Relaxed structures from a DFT study of the Σ29 (423)[11-2] symmetric tilt grain boundary in diamond-cubic Ge

They can include metastable forms and reference structures, such as a clean host or a free molecule. Learned potentials proposed many of the starting structures, and made any amorphous part.

One form of the boundary (Ge230), relaxed in r2SCAN:
230
Lattice="13.9049 0 0 2.3175 12.4801 0 0 0 30.5465" pbc="T T T"
Ge 6.555 9.655 0.021
Ge 5.436 11.833 0.144
Ge 12.483 11.787 0.105
Ge 10.169 7.733 0.444
Ge 3.125 7.691 0.554
Ge 8.938 9.844 0.629
Ge 2.001 9.862 0.784
Ge 13.636 5.743 1.023
Ge 6.577 5.772 1.061
Ge 12.494 7.889 1.278
Ge 5.439 7.936 1.364
Ge 10.14 3.823 1.48
Ge 3.136 3.864 1.553
Ge 8.963 5.983 1.634
Ge 6.648 1.938 1.972
Ge 13.585 1.908 1.988
Ge 1.976 5.999 1.964
Ge 5.436 4.054 2.377
Ge 12.436 4.051 2.369
Ge 12.488 12.423 2.497
Ge 5.417 12.47 2.517
Ge 8.971 2.086 2.731
Ge 1.961 2.147 2.84
Ge 8.958 10.493 2.944
Ge 5.464 0.153 3.121
Ge 1.989 10.478 3.233
Ge 12.484 0.192 3.351
Ge 12.487 8.495 3.703
Ge 5.467 8.615 3.736
Ge 11.295 10.612 3.678
Ge 8.98 6.647 3.954
Ge 4.323 10.787 3.967
Ge 7.862 8.827 4.336
Ge 1.937 6.62 4.42
Ge 5.432 4.755 4.742
Ge 14.743 8.792 4.743
Ge 12.424 4.676 4.815
Ge 11.205 6.798 4.997
Ge 8.961 2.748 5.058
Ge 4.285 6.906 5.075
Ge 1.984 2.799 5.217
Ge 7.808 4.924 5.207
Ge 5.492 0.864 5.396
Ge 12.505 0.879 5.724
Ge 14.678 4.872 5.828
Ge 4.33 2.943 5.935
Ge 11.178 2.927 6.018
Ge 11.35 11.241 5.991
Ge 7.823 0.897 6.121
Ge 4.386 11.555 6.34
Ge 7.957 9.757 6.613
Ge 0.898 1.179 6.697
Ge 13.597 11.599 6.892
Ge 6.754 11.796 6.905
Ge 8.091 6.118 7.252
Ge 10.37 7.24 7.312
Ge 14.824 9.517 7.274
Ge 4.385 7.73 7.385
Ge 10.204 9.737 7.629
Ge 6.755 8.067 7.763
Ge 3.337 9.914 7.805
Ge 4.127 2.658 8.373
Ge 7.829 0.789 8.5
Ge 10.789 2.794 8.452
Ge 14.441 4.606 8.496
Ge 10.653 0.379 8.847
Ge 5.325 0.52 8.835
Ge 1.648 2.394 8.83
Ge 7.382 4.847 9.18
Ge 8.558 2.828 9.441
Ge 3.825 6.54 9.442
Ge 12.186 4.358 9.642
Ge 10.88 6.427 9.556
Ge 14.225 8.494 9.626
Ge 5.033 4.468 9.709
Ge 1.473 6.337 10.005
Ge 7.206 8.327 10.147
Ge 10.626 10.272 10.209
Ge 3.746 10.269 10.296
Ge 8.59 6.357 10.584
Ge 11.981 8.257 10.679
Ge 4.893 8.171 10.899
Ge 14.095 12.266 10.955
Ge 15.337 10.133 11.12
Ge 7.273 12.282 11.083
Ge 8.399 10.127 11.238
Ge 1.441 1.753 11.28
Ge 4.893 12.069 11.599
Ge 8.497 1.814 11.666
Ge 11.791 12.004 11.746
Ge 4.951 3.705 12.034
Ge 11.994 3.723 12.048
Ge 13.054 1.527 12.211
Ge 6.126 1.568 12.327
Ge 1.459 5.657 12.451
Ge 2.589 3.477 12.715
Ge 8.474 5.595 12.839
Ge 9.698 3.482 12.967
Ge 11.959 7.587 13.081
Ge 4.891 7.548 13.214
Ge 6.071 5.408 13.391
Ge 13.112 5.433 13.408
Ge 15.344 9.507 13.534
Ge 8.423 9.462 13.606
Ge 2.562 7.348 13.897
Ge 9.664 7.372 13.985
Ge 4.912 11.444 14.016
Ge 11.853 11.394 14.143
Ge 6.088 9.309 14.391
Ge 13.074 9.279 14.442
Ge 13.099 0.899 14.627
Ge 6.094 0.891 14.669
Ge 2.628 11.204 14.871
Ge 9.546 11.196 14.907
Ge 2.596 2.863 15.156
Ge 9.667 2.825 15.294
Ge 10.787 0.647 15.418
Ge 3.739 0.693 15.379
Ge 6.053 4.747 15.718
Ge 13.097 4.789 15.827
Ge 7.284 2.636 15.902
Ge 14.222 2.618 16.057
Ge 2.587 6.737 16.296
Ge 9.646 6.708 16.335
Ge 10.784 4.544 16.637
Ge 3.728 4.591 16.552
Ge 13.087 8.616 16.826
Ge 6.082 8.657 16.754
Ge 7.259 6.497 16.908
Ge 14.246 6.481 17.237
Ge 9.574 10.542 17.245
Ge 2.637 10.572 17.261
Ge 3.787 8.429 17.643
Ge 10.786 8.426 17.65
Ge 10.805 0.01 17.79
Ge 3.734 0.057 17.77
Ge 7.251 10.395 18.004
Ge 14.261 10.333 18.113
Ge 7.264 1.987 18.218
Ge 10.758 12.327 18.394
Ge 14.234 2.002 18.506
Ge 3.739 12.288 18.625
Ge 4.927 1.868 18.952
Ge 10.755 3.865 19.009
Ge 3.735 3.985 18.976
Ge 11.899 1.693 19.24
Ge 7.243 5.834 19.227
Ge 8.361 3.653 19.609
Ge 14.285 5.86 19.693
Ge 1.479 3.688 20.016
Ge 10.79 7.725 20.015
Ge 3.799 7.804 20.088
Ge 11.938 5.574 20.349
Ge 5.018 5.682 20.27
Ge 7.261 9.732 20.331
Ge 8.414 7.556 20.48
Ge 14.238 9.681 20.491
Ge 10.73 11.616 20.669
Ge 3.717 11.601 20.997
Ge 1.544 7.608 21.102
Ge 11.893 9.537 21.208
Ge 4.873 1.239 21.265
Ge 5.044 9.553 21.291
Ge 8.4 11.583 21.394
Ge 11.837 0.925 21.613
Ge 8.266 2.723 21.887
Ge 15.324 11.301 21.97
Ge 9.468 0.684 22.178
Ge 2.625 0.881 22.166
Ge 1.399 2.963 22.548
Ge 8.132 6.362 22.525
Ge 5.853 5.24 22.585
Ge 11.838 4.75 22.659
Ge 6.018 2.743 22.902
Ge 9.468 4.413 23.036
Ge 12.885 2.567 23.078
Ge 12.096 9.822 23.646
Ge 5.434 9.687 23.725
Ge 1.782 7.875 23.77
Ge 8.393 11.691 23.773
Ge 14.574 10.086 24.103
Ge 10.897 11.96 24.109
Ge 5.57 12.101 24.12
Ge 8.84 7.633 24.453
Ge 12.398 5.94 24.715
Ge 7.664 9.652 24.714
Ge 5.342 6.053 24.83
Ge 1.998 3.986 24.899
Ge 4.037 8.122 24.916
Ge 11.189 8.012 24.982
Ge 14.749 6.143 25.278
Ge 9.017 4.153 25.42
Ge 5.597 2.208 25.482
Ge 12.476 2.211 25.569
Ge 7.632 6.123 25.857
Ge 4.242 4.223 25.953
Ge 2.128 0.214 26.228
Ge 11.33 4.309 26.172
Ge 8.95 0.198 26.356
Ge 0.886 2.347 26.393
Ge 7.823 2.353 26.511
Ge 14.781 10.728 26.554
Ge 11.33 0.411 26.872
Ge 7.725 10.666 26.939
Ge 4.431 0.476 27.019
Ge 4.228 8.757 27.321
Ge 11.272 8.775 27.308
Ge 3.169 10.953 27.484
Ge 10.096 10.912 27.6
Ge 14.763 6.823 27.724
Ge 13.634 9.003 27.989
Ge 7.748 6.885 28.112
Ge 6.524 8.998 28.24
Ge 4.263 4.893 28.355
Ge 11.332 4.932 28.487
Ge 3.111 7.047 28.681
Ge 10.151 7.072 28.664
Ge 0.878 2.973 28.808
Ge 7.799 3.018 28.88
Ge 13.661 5.132 29.17
Ge 11.311 1.036 29.29
Ge 6.558 5.108 29.258
Ge 4.37 1.086 29.417
Ge 3.148 3.201 29.715
Ge 10.135 3.171 29.664
Ge 3.123 11.581 29.9
Ge 10.129 11.589 29.942
Ge 13.594 1.276 30.144
Ge 6.676 1.284 30.18
Ge 13.626 9.617 30.43

One form of the boundary (Ge112), relaxed in r2SCAN:
112
Lattice="6.9525 0 0 2.3175 12.4801 0 0 0 29.6958" pbc="T T T"
Ge 5.339 5.306 0.294
Ge 4.206 7.487 0.387
Ge 1.895 3.38 0.662
Ge 7.708 5.545 0.92
Ge 5.353 1.436 1.351
Ge 4.173 3.562 1.586
Ge 4.203 12.023 1.781
Ge 0.751 1.702 2.055
Ge 7.686 10.084 2.339
Ge 4.189 8.144 2.737
Ge 6.479 12.205 2.682
Ge 3.056 10.297 3.117
Ge 7.711 6.202 3.298
Ge 6.495 8.328 3.528
Ge 4.183 4.188 3.967
Ge 3.111 6.376 4.032
Ge 0.74 2.325 4.447
Ge 6.537 4.493 4.614
Ge 4.148 0.367 5.101
Ge 3.021 2.515 5.436
Ge 3.038 10.981 5.497
Ge 6.479 0.633 5.76
Ge 6.474 9.018 5.857
Ge 3.154 7.09 6.35
Ge 5.302 11.11 6.455
Ge 1.842 9.143 6.577
Ge 6.59 5.278 6.937
Ge 5.44 7.388 7.327
Ge 1.984 5.348 7.628
Ge 7.159 1.569 7.893
Ge 3.213 3.23 7.887
Ge 5.679 3.523 8.295
Ge 8.483 9.046 8.979
Ge 5.067 10.917 9.016
Ge 6.06 8.688 9.417
Ge 2.3 6.816 9.474
Ge 6.241 0.335 9.778
Ge 2.822 10.751 10.107
Ge 2.673 2.232 10.152
Ge 3.894 0.104 10.45
Ge 6.146 4.028 10.718
Ge 0.425 1.97 11.186
Ge 3.886 3.808 11.638
Ge 2.836 6.018 11.622
Ge 6.168 8.01 11.807
Ge 7.304 5.831 11.999
Ge 2.785 9.998 12.452
Ge 3.925 7.857 12.801
Ge 6.19 11.902 12.859
Ge 7.368 9.755 13.11
Ge 0.455 1.335 13.527
Ge 3.93 11.684 13.819
Ge 3.889 3.225 14.005
Ge 5.067 1.092 14.247
Ge 7.378 5.196 14.429
Ge 1.583 3.052 14.82
Ge 3.931 7.174 15.141
Ge 5.064 4.993 15.235
Ge 7.375 9.1 15.51
Ge 1.562 6.935 15.768
Ge 3.917 11.044 16.199
Ge 5.097 8.918 16.434
Ge 5.067 0.457 16.629
Ge 8.519 10.778 16.903
Ge 1.584 2.396 17.187
Ge 2.791 0.275 17.53
Ge 5.081 4.336 17.584
Ge 6.214 2.183 17.964
Ge 1.559 6.278 18.146
Ge 2.775 4.152 18.376
Ge 5.087 8.293 18.815
Ge 6.159 6.104 18.88
Ge 8.53 10.155 19.295
Ge 2.733 7.988 19.462
Ge 5.122 12.113 19.949
Ge 6.232 1.499 20.345
Ge 6.249 9.965 20.284
Ge 2.791 11.847 20.608
Ge 2.796 3.462 20.705
Ge 6.116 5.39 21.197
Ge 3.968 1.37 21.303
Ge 7.428 3.337 21.425
Ge 2.68 7.202 21.785
Ge 3.83 5.092 22.174
Ge 7.286 7.132 22.476
Ge 6.057 9.25 22.735
Ge 2.111 10.911 22.741
Ge 3.591 8.957 23.143
Ge 0.787 3.434 23.827
Ge 4.203 1.563 23.864
Ge 3.21 3.792 24.265
Ge 6.97 5.664 24.322
Ge 3.029 12.145 24.626
Ge 6.448 1.729 24.955
Ge 6.597 10.248 25
Ge 5.375 12.376 25.298
Ge 3.124 8.452 25.566
Ge 8.845 10.51 26.034
Ge 6.434 6.462 26.47
Ge 5.384 8.672 26.486
Ge 3.102 4.47 26.655
Ge 1.966 6.649 26.847
Ge 6.485 2.482 27.3
Ge 5.345 4.624 27.649
Ge 3.08 0.578 27.707
Ge 1.902 2.725 27.958
Ge 8.815 11.145 28.375
Ge 5.339 0.796 28.666
Ge 5.381 9.255 28.852
Ge 4.203 11.388 29.095
Ge 1.892 7.284 29.277
Ge 7.687 9.428 29.668

One form of the boundary (Ge118), relaxed in r2SCAN:
118
Lattice="6.9525 0 0 2.3175 12.4801 0 0 0 31.4854" pbc="T T T"
Ge 7.721 7.797 0.283
Ge 6.546 9.94 0.551
Ge 4.205 5.833 0.808
Ge 3.116 8.027 0.986
Ge 0.815 3.961 1.396
Ge 6.518 6.075 1.544
Ge 4.247 1.988 1.95
Ge 0.836 0.063 2.112
Ge 3.126 4.145 2.3
Ge 6.621 2.151 2.571
Ge 6.541 10.62 2.931
Ge 3.045 0.25 3.213
Ge 3.152 8.816 3.297
Ge 8.902 10.904 3.437
Ge 6.544 6.789 3.861
Ge 5.379 8.953 4.312
Ge 1.909 7.139 4.467
Ge 3.159 5.046 4.684
Ge 6.958 1.927 4.969
Ge 2.148 0.772 5.471
Ge 2.279 12.016 5.525
Ge 5.411 5.501 5.605
Ge 6.701 3.67 6.558
Ge 1.477 7.231 6.831
Ge 5.02 9.228 6.836
Ge 1.948 4.793 6.862
Ge 6.048 7.113 7.382
Ge 8.529 11.169 7.665
Ge 2.681 0.611 7.919
Ge 2.759 9.026 7.86
Ge 6.148 10.942 8.209
Ge 6.197 2.585 8.697
Ge 0.425 0.427 8.933
Ge 2.686 4.4 9.169
Ge 3.855 2.28 9.33
Ge 6.154 6.375 9.715
Ge 7.347 4.247 10.06
Ge 2.744 8.371 10.224
Ge 3.834 6.185 10.462
Ge 6.159 10.273 10.624
Ge 7.346 8.141 10.95
Ge 2.731 12.234 11.296
Ge 3.882 10.078 11.564
Ge 3.864 1.637 11.715
Ge 7.329 11.965 11.973
Ge 7.348 3.607 12.397
Ge 1.58 1.463 12.607
Ge 3.847 5.553 12.839
Ge 4.989 3.394 13.031
Ge 7.35 7.499 13.345
Ge 1.545 5.346 13.666
Ge 3.865 9.424 13.952
Ge 5.044 7.281 14.161
Ge 7.311 11.318 14.348
Ge 8.48 9.188 14.729
Ge 1.575 0.806 14.972
Ge 5.038 11.129 15.283
Ge 4.989 2.764 15.382
Ge 6.148 0.62 15.551
Ge 1.549 4.684 16.026
Ge 2.724 2.54 16.294
Ge 5.065 6.647 16.551
Ge 6.154 4.453 16.729
Ge 8.455 8.519 17.139
Ge 2.752 6.405 17.287
Ge 5.023 10.492 17.693
Ge 8.433 12.417 17.855
Ge 6.144 8.335 18.042
Ge 2.649 10.329 18.314
Ge 2.729 1.86 18.674
Ge 6.118 3.664 19.039
Ge 6.225 12.23 18.955
Ge 0.368 1.576 19.18
Ge 2.726 5.691 19.603
Ge 3.891 3.527 20.055
Ge 7.361 5.341 20.21
Ge 6.111 7.434 20.427
Ge 2.312 10.553 20.711
Ge 7.122 11.708 21.214
Ge 6.991 0.464 21.267
Ge 3.859 6.979 21.348
Ge 2.569 8.81 22.301
Ge 4.25 3.252 22.579
Ge 7.793 5.249 22.574
Ge 7.322 7.687 22.605
Ge 3.222 5.367 23.124
Ge 0.741 1.311 23.408
Ge 6.511 3.454 23.603
Ge 6.589 11.869 23.662
Ge 3.122 1.538 23.952
Ge 3.073 9.895 24.44
Ge 8.845 12.053 24.676
Ge 6.584 8.08 24.912
Ge 5.415 10.2 25.072
Ge 3.116 6.105 25.458
Ge 1.923 8.233 25.802
Ge 6.526 4.109 25.967
Ge 5.436 6.295 26.204
Ge 3.111 2.207 26.366
Ge 1.924 4.339 26.693
Ge 6.539 0.246 27.039
Ge 5.388 2.402 27.307
Ge 5.406 10.843 27.458
Ge 1.941 0.515 27.715
Ge 1.922 8.873 28.14
Ge 7.69 11.017 28.35
Ge 5.423 6.927 28.582
Ge 4.281 9.086 28.774
Ge 1.92 4.981 29.088
Ge 7.725 7.134 29.409
Ge 5.405 3.056 29.694
Ge 4.225 5.199 29.904
Ge 1.959 1.162 30.091
Ge 0.79 3.292 30.471
Ge 7.695 11.674 30.715
Ge 4.232 1.351 31.026
Ge 4.281 9.716 31.125
Ge 3.122 11.86 31.293

One form of the boundary (Ge118), relaxed in r2SCAN:
118
Lattice="6.9525 0 0 2.3175 12.4801 0 0 0 31.3088" pbc="T T T"
Ge 7.769 8.229 0.123
Ge 6.563 10.338 0.55
Ge 4.264 6.255 0.629
Ge 3.133 8.411 0.933
Ge 0.863 4.328 1.202
Ge 6.594 6.454 1.314
Ge 4.335 2.362 1.923
Ge 3.181 4.516 2.031
Ge 0.848 0.478 2.302
Ge 6.707 2.661 2.608
Ge 6.546 10.995 2.966
Ge 3.104 0.681 3.304
Ge 3.138 9.113 3.281
Ge 6.574 7.125 3.627
Ge 8.905 11.234 3.554
Ge 5.398 9.205 4.235
Ge 3.222 5.211 4.409
Ge 1.929 7.304 4.366
Ge 6.828 3.421 4.981
Ge 5.566 5.493 5.111
Ge 3.249 1.395 5.733
Ge 2.526 12.142 5.703
Ge 2.183 3.634 6.012
Ge 5.721 1.615 6.113
Ge 1.475 7.305 6.694
Ge 5.133 8.966 6.751
Ge 6.13 6.732 7.165
Ge 8.555 10.845 7.529
Ge 2.663 0.244 7.902
Ge 2.898 8.79 7.867
Ge 6.21 10.615 8.182
Ge 6.061 2.012 8.521
Ge 2.576 4.031 8.653
Ge 2.732 12.467 8.963
Ge 3.761 1.923 9.308
Ge 6.103 5.983 9.49
Ge 7.275 3.824 9.638
Ge 2.733 7.973 10.148
Ge 3.755 5.743 10.156
Ge 6.131 9.895 10.552
Ge 7.303 7.74 10.765
Ge 2.7 11.808 11.284
Ge 3.866 9.67 11.498
Ge 3.769 1.279 11.667
Ge 7.273 11.608 11.897
Ge 7.287 3.201 12.062
Ge 1.497 1.083 12.548
Ge 3.793 5.112 12.576
Ge 4.981 2.992 12.912
Ge 7.305 7.08 13.139
Ge 1.486 4.907 13.396
Ge 3.836 9.016 13.841
Ge 4.987 6.853 13.91
Ge 7.25 10.95 14.267
Ge 8.423 8.805 14.495
Ge 1.495 0.427 14.915
Ge 4.963 10.754 15.178
Ge 4.983 2.343 15.29
Ge 6.096 0.171 15.591
Ge 1.501 4.251 15.777
Ge 2.707 2.142 16.204
Ge 5.006 6.225 16.284
Ge 6.137 4.069 16.587
Ge 8.407 8.152 16.857
Ge 2.676 6.026 16.969
Ge 4.935 10.118 17.578
Ge 6.089 7.964 17.685
Ge 8.422 12.002 17.957
Ge 2.563 9.819 18.262
Ge 2.724 1.485 18.621
Ge 6.132 3.367 18.935
Ge 6.165 11.8 18.959
Ge 0.365 1.246 19.209
Ge 2.696 5.356 19.281
Ge 3.872 3.275 19.889
Ge 7.341 5.176 20.02
Ge 6.048 7.269 20.064
Ge 2.442 9.059 20.635
Ge 3.704 6.987 20.765
Ge 6.744 0.338 21.358
Ge 6.021 11.085 21.387
Ge 7.087 8.846 21.667
Ge 3.548 10.865 21.768
Ge 7.795 5.175 22.348
Ge 4.137 3.515 22.406
Ge 3.14 5.748 22.82
Ge 0.715 1.635 23.184
Ge 6.372 3.69 23.522
Ge 6.607 12.236 23.557
Ge 3.06 1.865 23.836
Ge 3.209 10.468 24.176
Ge 6.694 8.449 24.308
Ge 6.538 0.013 24.618
Ge 5.509 10.558 24.963
Ge 3.167 6.497 25.145
Ge 1.995 8.656 25.293
Ge 6.537 4.507 25.803
Ge 5.515 6.737 25.811
Ge 3.139 2.585 26.206
Ge 1.967 4.74 26.419
Ge 6.57 0.672 26.938
Ge 5.404 2.81 27.152
Ge 5.501 11.201 27.321
Ge 1.997 0.873 27.551
Ge 1.982 9.279 27.716
Ge 5.477 7.368 28.231
Ge 7.773 11.397 28.202
Ge 4.289 9.488 28.566
Ge 1.965 5.4 28.794
Ge 7.784 7.573 29.05
Ge 5.434 3.464 29.496
Ge 4.283 5.627 29.565
Ge 2.02 1.531 29.922
Ge 0.847 3.675 30.149
Ge 7.774 12.053 30.569
Ge 4.307 1.727 30.832
Ge 4.287 10.137 30.945
Ge 3.174 12.309 31.245

The cleaved cell (Ge236, net moment 0.6 μB), relaxed in r2SCAN with forces of up to 0.17 eV/Å left:
236
Lattice="13.9049 0 0 -4.635 12.4801 0 0 0 44.329" pbc="T T F"
Ge 9.01 5.694 6.721
Ge 0.022 6.727 6.771
Ge 4.599 6.941 7.041
Ge 7.145 7.244 7.14
Ge 11.252 7.092 7.246
Ge 0.996 1.201 7.584
Ge 3.537 9.095 7.586
Ge -3.438 9.348 7.635
Ge 1 8.964 7.763
Ge 8.024 9.397 7.94
Ge 4.367 3.197 8.067
Ge 11.398 3.205 8.131
Ge -0.032 11.196 8.075
Ge 6.897 11.565 8.148
Ge -2.485 11.487 8.336
Ge 4.47 11.269 8.442
Ge 7.917 0.948 8.604
Ge 5.483 0.939 8.797
Ge 12.7 1.127 8.801
Ge 0.75 5.211 8.864
Ge 2.055 2.966 9.081
Ge 7.905 5.087 9.069
Ge 9.21 2.911 9.324
Ge 4.329 6.971 9.642
Ge 5.507 4.714 9.746
Ge 11.286 6.925 9.748
Ge -1.462 4.717 9.846
Ge 0.87 8.895 10.28
Ge 1.994 6.689 10.421
Ge 7.865 8.823 10.382
Ge 9.021 6.668 10.587
Ge -2.594 10.806 10.739
Ge 4.39 10.799 10.911
Ge -1.456 8.662 11.014
Ge 5.52 8.623 11.067
Ge 12.479 0.274 11.2
Ge 5.524 0.302 11.259
Ge 2.013 2.331 11.53
Ge 2.034 10.633 11.566
Ge 9.01 10.627 11.594
Ge 9.02 2.237 11.747
Ge 3.142 0.156 11.936
Ge 10.199 0.113 12.117
Ge -1.43 4.142 12.228
Ge 5.522 4.195 12.184
Ge -0.237 2.017 12.526
Ge 6.703 2.057 12.529
Ge 2.055 6.102 12.801
Ge 9.012 6.071 12.934
Ge 3.192 3.94 12.989
Ge 10.197 3.929 13.112
Ge -1.436 8 13.36
Ge 5.531 8.031 13.457
Ge -0.27 5.848 13.55
Ge 6.67 5.856 13.589
Ge 2.036 9.986 13.932
Ge 9.015 9.981 13.979
Ge 3.185 7.831 14.155
Ge 10.17 7.822 14.203
Ge -1.491 11.924 14.305
Ge 5.553 11.948 14.517
Ge -0.321 9.78 14.61
Ge 6.694 9.796 14.772
Ge -0.256 1.365 14.947
Ge 6.709 1.388 14.915
Ge 3.214 11.706 15.25
Ge -3.75 11.705 15.316
Ge 3.184 3.306 15.379
Ge 4.349 1.152 15.541
Ge 10.187 3.287 15.489
Ge 11.377 1.172 15.881
Ge -0.276 5.212 15.903
Ge 6.667 5.228 15.934
Ge 0.895 3.085 16.284
Ge 7.877 3.104 16.271
Ge 3.179 7.188 16.516
Ge 10.149 7.177 16.565
Ge 4.35 5.044 16.673
Ge 11.346 5.034 16.77
Ge -0.343 9.113 16.959
Ge 0.811 6.968 17.181
Ge 7.781 6.991 17.21
Ge 6.706 9.193 17.179
Ge 3.198 11.047 17.64
Ge -3.755 11.053 17.753
Ge 4.328 0.47 17.852
Ge -2.611 8.885 17.91
Ge 4.368 8.883 17.878
Ge 11.395 0.573 18.339
Ge 0.816 10.794 18.279
Ge 0.89 2.448 18.714
Ge 7.891 2.463 18.659
Ge 7.852 10.879 18.698
Ge 2.12 0.347 18.941
Ge 9.033 0.301 18.96
Ge 4.367 4.38 18.999
Ge 5.503 2.217 19.052
Ge 11.338 4.435 19.149
Ge 0.773 6.249 19.502
Ge 7.787 6.358 19.532
Ge 12.551 2.349 19.741
Ge 2.099 4.23 19.861
Ge 9.022 4.279 19.907
Ge 4.367 8.111 20.232
Ge -2.701 8.263 20.306
Ge 5.523 5.964 20.491
Ge -1.489 6.124 20.599
Ge 0.744 9.935 20.585
Ge 1.998 7.913 20.753
Ge 8.866 7.972 21.038
Ge 5.248 1.112 21.13
Ge 7.763 10.149 21.186
Ge -1.655 12.457 21.235
Ge 4.309 11.964 21.272
Ge -1.495 9.964 21.612
Ge 5.354 9.787 21.717
Ge 1.947 11.669 21.667
Ge 2.48 4.505 22.279
Ge 9.323 4.577 22.337
Ge 12.864 2.645 22.37
Ge 11.783 4.848 22.729
Ge 1.507 6.652 22.725
Ge 4.975 4.935 22.761
Ge 7.922 6.539 22.766
Ge 5.86 2.646 22.92
Ge 9.473 0.732 23.312
Ge 2.476 0.817 23.454
Ge 1.213 2.867 23.507
Ge 8.344 11.244 23.508
Ge 8.242 2.798 23.564
Ge 11.844 0.946 23.855
Ge 1.484 11.538 24.042
Ge -1.933 9.529 24.1
Ge 4.937 9.516 24.21
Ge 4.758 1.078 24.409
Ge -3.31 11.5 24.563
Ge 3.788 11.609 24.811
Ge 1.403 7.526 24.947
Ge 8.408 7.499 24.91
Ge 0.288 9.705 25.106
Ge 7.235 9.65 25.066
Ge -2.03 5.557 25.157
Ge 4.949 5.589 25.208
Ge 10.784 7.748 25.446
Ge 3.806 7.737 25.506
Ge 1.367 3.609 25.869
Ge 8.328 3.585 25.887
Ge 0.221 5.758 26.164
Ge 7.223 5.767 26.18
Ge 11.873 1.667 26.266
Ge 10.698 3.828 26.531
Ge 3.72 3.912 26.628
Ge 4.842 1.742 26.681
Ge -3.264 12.193 26.939
Ge 3.776 12.269 27.123
Ge 0.241 1.88 27.194
Ge 7.21 1.923 27.308
Ge 7.235 10.322 27.441
Ge 0.27 10.317 27.477
Ge 10.763 0.016 27.74
Ge -0.96 12.417 27.825
Ge 3.76 8.385 27.924
Ge 10.755 8.368 27.891
Ge 2.571 10.506 28.318
Ge 9.537 10.476 28.282
Ge 0.241 6.432 28.524
Ge 7.194 6.408 28.533
Ge -0.875 8.605 28.805
Ge 6.073 8.585 28.758
Ge 10.7 4.481 28.941
Ge 3.726 4.535 29.034
Ge 9.545 6.643 29.221
Ge 2.581 6.688 29.275
Ge 0.261 2.53 29.568
Ge 7.209 2.569 29.646
Ge -0.906 4.685 29.806
Ge 6.045 4.721 29.897
Ge 10.749 0.655 30.1
Ge 3.7 0.584 30.174
Ge 2.587 2.767 30.353
Ge 9.55 2.796 30.352
Ge 2.552 11.141 30.686
Ge 9.557 11.139 30.656
Ge 6.036 0.83 30.942
Ge 13.056 0.823 30.949
Ge 6.058 9.228 31.146
Ge -0.867 9.26 31.179
Ge 4.903 11.393 31.344
Ge 9.526 7.281 31.621
Ge -2.066 11.386 31.553
Ge 2.575 7.316 31.656
Ge 8.37 9.435 31.991
Ge 1.424 9.452 32.105
Ge -0.907 5.344 32.163
Ge 6.056 5.362 32.273
Ge -2.059 7.501 32.387
Ge 4.894 7.524 32.503
Ge 2.584 3.371 32.739
Ge 9.54 3.425 32.725
Ge 1.435 5.531 32.898
Ge 8.403 5.604 33.062
Ge 6.034 1.475 33.309
Ge 13.059 1.461 33.321
Ge 11.876 3.603 33.468
Ge 4.881 3.645 33.617
Ge 4.89 12.031 33.685
Ge -2.131 11.964 33.943
Ge 8.365 1.72 34.092
Ge 1.463 1.728 34.227
Ge 8.53 10.168 34.405
Ge 1.449 10.12 34.527
Ge 7.181 12.253 34.602
Ge -2.097 8.268 34.699
Ge 0.216 12.274 34.701
Ge 4.789 8.089 34.931
Ge 1.591 6.223 35.224
Ge 7.218 8.276 35.182
Ge 3.832 10.4 35.202
Ge 8.401 6.172 35.545
Ge 0.212 8.224 35.563
Ge -3.156 10.381 35.585
Ge 11.858 4.158 35.836
Ge 4.992 4.515 35.95
Ge 10.871 6.412 36.008
Ge 8.437 2.657 36.443
Ge 0.323 4.532 36.511
Ge 3.786 2.478 36.635
Ge 3.677 6.555 36.586
Ge 10.694 0.539 36.676
Ge 1.322 2.189 36.741
Ge 4.857 0.299 37.144
Ge 7.318 0.58 37.067
Ge 7.192 4.694 37.151
Ge -0.832 6.665 37.368
Ge 4.353 11.333 37.479
Ge 10.686 2.799 37.608
